Relaxed point defects in PbAl4O7 (C2/c)

Each is one defect in a periodic cell, named by the atoms that it adds and removes. Nearby atoms may have rearranged, and its site needn't be the most stable one. Unless it was free, the lattice is the bulk crystal's, which may come from another functional.

One O vacancy (Al32O55Pb8), relaxed in r2SCAN:
95
Lattice="-1.508 9.1009 5.3485 0 -18.2019 0 8.5201 18.2019 16.1371" pbc="T T T"
O -0.32 -13.623 1.307
Pb -0.355 -10.893 1.323
O -0.366 -4.36 1.298
Pb -0.331 -1.715 1.331
O 0.696 -8.681 2.952
O 0.706 0.391 2.96
O 1.626 -14.071 3.216
O 1.603 -5 3.174
O 0.587 -11.369 3.687
O 0.615 -2.343 3.675
O -1.11 4.409 3.988
Al 0.434 -4.009 4.116
Al 0.457 5.157 4.102
Al 0.961 -9.787 4.299
Al 0.973 -0.758 4.277
O -0.044 -9.228 5.628
O -0.047 -0.356 5.651
O 0.847 -4.233 5.859
O 0.857 5.048 5.862
O -0.1 2.368 6.275
Al 2.492 -3.795 6.447
Al 2.521 5.367 6.449
Al 3.024 -9.615 6.633
Al 3.029 -0.566 6.616
Al -0.272 -5.326 6.814
Al -0.299 4.016 6.765
Al 0.23 0.806 6.946
Al 0.209 10.111 6.978
O 2.788 -2.211 7.087
O 2.825 6.937 7.111
O 1.892 0.478 7.539
O 1.886 9.64 7.541
O 2.807 -4.908 7.778
O 2.793 4.22 7.759
Al 1.78 -5.299 9.145
Al 1.764 3.798 9.115
Al 2.301 0.581 9.296
Al 2.287 9.694 9.3
Pb 3.893 -2.771 9.384
O 3.875 -0.149 9.413
Pb 3.881 6.333 9.39
O 3.857 8.95 9.396
O 2.111 2.232 9.766
O 2.112 11.337 9.811
O 1.132 -0.423 10.216
O 1.131 8.663 10.207
O 2.026 4.939 10.431
O 2.054 14.06 10.445
O 4.997 -4.923 11.041
O 4.996 4.175 11.032
O 5.854 0.468 11.265
O 5.831 9.555 11.258
O 4.905 -2.21 11.685
O 4.881 6.882 11.691
O 3.114 0.173 12.076
Pb 3.135 2.779 12.073
O 3.105 9.243 12.085
Pb 3.134 11.889 12.084
Al 4.686 -0.563 12.166
Al 4.683 8.527 12.177
Al 5.25 5.321 12.341
Al 5.273 14.431 12.343
O 4.244 4.908 13.713
O 4.259 14.019 13.711
O 5.084 -0.48 13.928
O 5.098 8.621 13.936
O 4.15 2.201 14.365
O 4.168 11.305 14.369
Al 6.754 -0.784 14.511
Al 6.773 8.302 14.509
Al 7.316 5.102 14.678
Al 7.334 14.222 14.687
Al 3.933 18.758 14.845
Al 3.951 9.662 14.85
Al 4.502 3.763 15.023
Al 4.515 12.872 15.02
O 7.12 6.743 15.183
O 7.115 15.864 15.176
O 6.177 4.062 15.598
O 6.189 13.176 15.599
O 7.037 9.447 15.821
O 7.007 18.574 15.813
Al 6.02 9.873 17.18
Al 5.993 18.961 17.188
Al 6.583 3.957 17.359
Al 6.585 13.104 17.363
O 6.396 11.441 17.836
O 6.322 20.522 17.856
O 5.412 14.119 18.266
O 5.447 23.228 18.265
O 6.291 8.755 18.515
O 6.278 17.788 18.475
Pb 7.33 10.862 20.081
O 7.382 13.478 20.071
Pb 7.376 20.008 20.145
